Relaxed structures: Cmc21 Ag2GeS3(010) on Cmcm InVO4(010)

1 cell of Ag2GeS3(010) on 2 of InVO4(010), with [001] along [001]; the film is strained by +3.0% and −1.8% in the plane and −0.4% along its normal. The learned potential PET-MAD placed the film on the substrate, for up to three pairs of terminations. DFT then relaxed up to 6 Å on each side of the interface, with the rest of the substrate held and the rest of the film rigid, and the same atoms of each slab alone.

The interface (28 Ag, 14 Ge, 20 In, 80 O, 42 S and 20 V atoms), relaxed in r2SCAN+rVV10:
204
Lattice="0 6.6208 0 -11.5021 0 0 0 0 60.48" pbc="T T F"
O -8.62 3.614 7.488
O -2.869 3.614 7.488
O -8.618 6.29 7.462
O -2.867 6.29 7.462
V -8.63 4.961 8.37
V -2.878 4.961 8.37
O -10.195 4.968 9.388
O -7.081 4.967 9.412
O -4.444 4.968 9.388
O -1.33 4.967 9.412
O -7.106 1.655 9.75
O -1.355 1.655 9.75
In -5.759 3.351 9.702
In -0.008 3.351 9.702
In -5.761 6.582 9.7
In -0.01 6.582 9.7
O -10.162 1.654 9.752
O -4.411 1.654 9.752
V -8.633 1.656 10.708
V -2.882 1.656 10.708
O -8.629 0.321 11.69
O -2.878 0.321 11.69
O -8.631 2.993 11.689
O -2.88 2.993 11.689
O -11.5 3.579 11.806
O -5.749 3.579 11.806
O -5.75 6.355 11.805
O 0.001 6.355 11.805
V -5.75 4.967 12.711
V 0.001 4.967 12.711
O -10.026 4.966 13.663
O -7.227 4.966 13.663
O -4.275 4.966 13.663
O -1.476 4.966 13.663
In -8.627 0 13.846
In -2.876 0 13.846
In -8.627 3.31 13.846
In -2.876 3.31 13.846
O -10.026 1.655 14.029
O -7.227 1.655 14.029
O -4.275 1.655 14.029
O -1.476 1.655 14.029
V -5.751 1.655 15.009
V 0 1.655 15.009
O -5.751 0.284 15.956
O 0 0.284 15.956
O -5.751 3.027 15.956
O 0 3.027 15.956
O -8.627 3.594 15.96
O -2.876 3.594 15.96
O -8.627 6.337 15.96
O -2.876 6.337 15.96
V -8.627 4.966 16.907
V -2.876 4.966 16.907
O -10.102 4.966 17.886
O -7.151 4.966 17.886
O -4.351 4.966 17.886
O -1.4 4.966 17.886
In -5.751 0 18.069
In 0 0 18.069
In -5.751 3.31 18.069
In 0 3.31 18.069
O -10.102 1.655 18.253
O -7.151 1.655 18.253
O -4.351 1.655 18.253
O -1.4 1.655 18.253
V -8.627 1.655 19.232
V -2.876 1.655 19.232
O -8.627 0.284 20.179
O -2.876 0.284 20.179
O -8.627 3.027 20.179
O -2.876 3.027 20.179
O -5.751 3.594 20.183
O 0 3.594 20.183
O -5.751 6.337 20.183
O 0 6.337 20.183
V -5.751 4.966 21.13
V 0 4.966 21.13
O -10.026 4.966 22.109
O -7.227 4.966 22.109
O -4.275 4.966 22.109
O -1.476 4.966 22.109
In -8.627 0 22.293
In -2.876 0 22.293
In -8.627 3.31 22.293
In -2.876 3.31 22.293
O -10.026 1.655 22.476
O -7.227 1.655 22.476
O -4.275 1.655 22.476
O -1.476 1.655 22.476
V 0.001 1.647 23.436
V -5.753 1.655 23.428
O -11.495 0.245 24.328
O -5.764 0.258 24.328
O -11.5 3.007 24.391
O -5.756 3.037 24.35
O -8.62 3.59 24.439
O -8.632 6.29 24.443
O -2.859 6.281 24.447
O -2.875 3.604 24.458
V -8.621 4.937 25.408
V -2.865 4.948 25.433
In -5.783 0.014 26.419
In -5.747 3.29 26.448
O -10.109 4.926 26.407
O -7.127 4.95 26.398
O -4.409 4.993 26.374
O -1.326 4.963 26.381
In -11.459 6.606 26.419
In -11.475 3.254 26.497
O -4.394 1.625 26.636
O -10.171 1.602 26.785
O -1.323 1.59 26.757
O -7.046 1.657 26.777
V -2.896 1.843 27.612
V -8.605 1.613 27.785
O -2.896 3.379 28.019
O -8.538 0.3 28.746
O -8.644 2.949 28.666
O -3.01 0.835 28.955
S -10.553 4.501 30.393
S -6.793 4.452 30.543
S -3.001 4.927 30.504
Ag -7.051 0.271 30.707
Ge -3.079 0.435 30.775
Ag -10.915 0.17 31.085
S -4.943 1.36 31.46
S -1.35 1.568 31.53
Ge -8.701 4.059 31.498
S -8.868 1.667 31.831
Ag -4.732 3.824 31.913
Ag -1.037 4.163 31.865
S -8.777 4.996 33.659
Ag -4.792 0.549 33.836
Ag -1.203 0.566 33.818
Ge -8.757 0.737 33.907
S -4.842 4.68 34.235
S -1.145 4.702 34.269
S -10.562 1.285 35.013
S -6.954 1.323 34.988
Ge -2.998 4.073 35.21
Ag -10.512 3.791 35.259
Ag -7.027 3.841 35.27
S -3.023 1.711 35.351
S -3.022 5.02 37.292
Ag -10.506 0.477 37.38
Ag -7.03 0.539 37.377
Ge -2.997 0.762 37.433
S -10.575 4.593 37.637
S -6.931 4.645 37.648
S -4.823 1.285 38.486
S -1.174 1.327 38.474
Ag -4.761 3.791 38.741
Ge -8.749 4.073 38.692
S -8.774 1.711 38.833
Ag -1.276 3.841 38.751
S -8.773 5.02 40.774
Ag -4.755 0.477 40.861
Ag -1.279 0.539 40.858
Ge -8.748 0.762 40.915
S -4.824 4.593 41.119
S -1.18 4.645 41.129
S -10.574 1.285 41.968
S -6.925 1.327 41.956
Ag -10.512 3.791 42.223
Ag -7.027 3.841 42.233
Ge -2.998 4.073 42.174
S -3.023 1.711 42.314
Ag -10.506 0.477 44.343
Ag -7.03 0.539 44.34
S -3.022 5.02 44.256
Ge -2.997 0.762 44.397
S -10.575 4.593 44.601
S -6.931 4.645 44.611
S -4.823 1.285 45.45
S -1.174 1.327 45.438
Ag -4.761 3.791 45.705
Ag -1.276 3.841 45.715
Ge -8.749 4.073 45.655
S -8.774 1.711 45.796
S -8.773 5.02 47.738
Ag -4.755 0.477 47.825
Ag -1.279 0.539 47.822
Ge -8.748 0.762 47.879
S -4.824 4.593 48.082
S -1.18 4.645 48.093
S -10.591 1.357 48.872
S -6.912 1.359 48.874
Ge -2.997 4.046 49.138
S -3.015 1.684 49.312
Ag -10.553 3.838 49.322
Ag -6.973 3.849 49.306
S -3.015 4.924 51.236
Ag -10.45 1 51.332
Ag -7.028 1.007 51.344
Ge -2.999 0.723 51.436
S -10.553 5.007 51.593
S -6.975 5.011 51.58
Ag -5.109 3.451 51.887
Ag -0.928 3.457 51.889
Ge -8.762 3.883 51.977
S -1.209 1.148 52.567
S -4.778 1.151 52.586
S -8.752 1.985 52.93

The strained slab of Cmc21 Ag2GeS3(010) alone (28 Ag, 14 Ge and 42 S atoms), relaxed in r2SCAN+rVV10:
84
Lattice="0 6.6208 0 -11.5021 0 0 0 0 35.84" pbc="T T F"
S -2.993 5.273 6.556
S -10.524 4.468 6.864
S -6.95 4.465 6.871
Ge -2.997 0.549 7.51
Ag -10.832 0.148 7.567
Ag -6.673 0.153 7.565
S -4.784 1.697 7.864
S -1.211 1.699 7.87
Ge -8.739 4.049 8.014
Ag -4.735 4.309 8.127
Ag -1.239 4.312 8.117
S -8.75 1.615 8.221
Ag -4.799 0.543 10.134
Ag -1.198 0.558 10.146
S -8.748 4.994 10.138
Ge -8.741 0.74 10.311
S -4.822 4.678 10.592
S -1.142 4.686 10.585
S -10.564 1.295 11.375
S -6.921 1.325 11.365
Ag -10.491 3.8 11.63
Ag -7.006 3.85 11.64
Ge -2.977 4.082 11.581
S -3.002 1.72 11.722
Ag -7.009 0.548 13.748
S -3.001 5.029 13.663
Ag -10.485 0.486 13.75
Ge -2.976 0.772 13.804
S -10.554 4.602 14.008
S -6.91 4.654 14.018
S -1.153 1.336 14.845
S -4.802 1.295 14.857
Ag -4.74 3.8 15.112
Ag -1.255 3.85 15.122
Ge -8.728 4.082 15.063
S -8.753 1.72 15.203
S -8.752 5.029 17.145
Ag -4.734 0.486 17.232
Ag -1.258 0.548 17.229
Ge -8.727 0.772 17.286
S -4.803 4.602 17.49
S -1.159 4.654 17.5
S -10.553 1.295 18.339
S -6.904 1.336 18.327
Ge -2.977 4.082 18.544
Ag -10.491 3.8 18.594
Ag -7.006 3.85 18.604
S -3.002 1.72 18.685
S -3.001 5.029 20.627
Ag -10.485 0.486 20.714
Ag -7.009 0.548 20.711
Ge -2.976 0.772 20.768
S -10.554 4.602 20.971
S -6.91 4.654 20.982
S -4.802 1.295 21.821
S -1.153 1.336 21.808
Ge -8.728 4.082 22.026
Ag -4.74 3.8 22.076
Ag -1.255 3.85 22.086
S -8.753 1.72 22.167
S -8.752 5.029 24.108
Ag -4.734 0.486 24.196
Ag -1.258 0.548 24.193
Ge -8.727 0.772 24.249
S -4.803 4.602 24.453
S -1.159 4.654 24.463
S -10.57 1.366 25.243
S -6.891 1.368 25.245
Ge -2.976 4.055 25.509
S -2.994 1.693 25.683
Ag -10.532 3.847 25.692
Ag -6.952 3.858 25.677
S -2.994 4.933 27.607
Ag -10.429 1.009 27.703
Ag -7.007 1.016 27.715
Ge -2.978 0.732 27.806
S -10.532 5.017 27.963
S -6.954 5.02 27.951
Ag -5.088 3.461 28.257
Ag -0.907 3.466 28.26
Ge -8.741 3.892 28.348
S -1.188 1.157 28.938
S -4.757 1.16 28.956
S -8.731 1.994 29.301
